Computed properties of Rb3KPo2 (P-4m2)

Rb3KPo2 was built from K2Po (Fm-3m; itself a constructed crystal) by replacing 75% of the K by Rb in an ordered pattern.

We optimised the atoms and lattice with plane-wave r2SCAN in our DFT code, keeping the symmetry. We then ran the hybrid HSE06 (VASP) and PBEsol+SOC (VASP) on the result. For comparison we relaxed it with PBEsol (our DFT code).

Computing times, on virtual CPUs of a shared AMD EPYC server
Method | k-points | One run
r2SCAN (our DFT code) | 4×4×3 | 66 s on 1 CPU
PBEsol (our DFT code) | 4×4×3 | 52 s on 1 CPU
PBEsol+SOC (VASP) | 4×4×3 | not given
r2SCAN+D3(BJ)-ATM (our DFT code) | 4×4×3 | 39 s on 1 CPU
HLE17 (VASP) | 4×4×3 | not given
HSE06 (VASP) | 2×2×2 | not given
One run is the wall time to compute the 6-atom cell from scratch, at fixed geometry with those k-points, plus any analysis of its bands, orbitals and charges, which differs between methods.

Spin-orbit coupling splits the 6p bands of Po by 2 eV or more, so the gaps, masses and densities of states of a method without it are rough.

Property | Method and value
Band gap (eV) | r2SCAN gives 1.84, HSE06 gives 2.14, PBEsol gives 1.44, PBEsol+SOC gives 0.92
Formation energy (eV/atom) | r2SCAN gives −1.086, PBEsol gives −0.861
Volume per atom (Å³) | r2SCAN gives 53.92, PBEsol gives 51.81
Mean static permittivity | r2SCAN gives 5.9, PBEsol gives 6.4
Bulk modulus (GPa) | PBEsol gives 12
Harmonic-mean electron mass (m_e) | r2SCAN gives 0.276, PBEsol gives 0.251, PBEsol+SOC gives 0.224
Harmonic-mean hole mass (m_e) | PBEsol gives 2.08
Long-wavelength refractive index | r2SCAN gives 1.88, PBEsol gives 1.97
Shear modulus (GPa) | PBEsol gives 5
Debye temperature from elasticity (K) | PBEsol gives 105

In r2SCAN the gap is indirect; the valence edge is mainly Po p.

At 0 K, r2SCAN finds no imaginary vibration at the zone centre. Its r2SCAN energy of mixing from K2Po and Rb2Po in the Fm-3m structure is +4 meV/atom.

The crystal is tetragonal, P-4m2 (No. 115), with a = 6.116 Å, c = 8.648 Å. Its sites are Rb 1d (0, 0, 1/2), 1b (1/2, 1/2, 0), 1a (0, 0, 0); K 1c (1/2, 1/2, 1/2); Po 2g (0, 1/2, 0.256).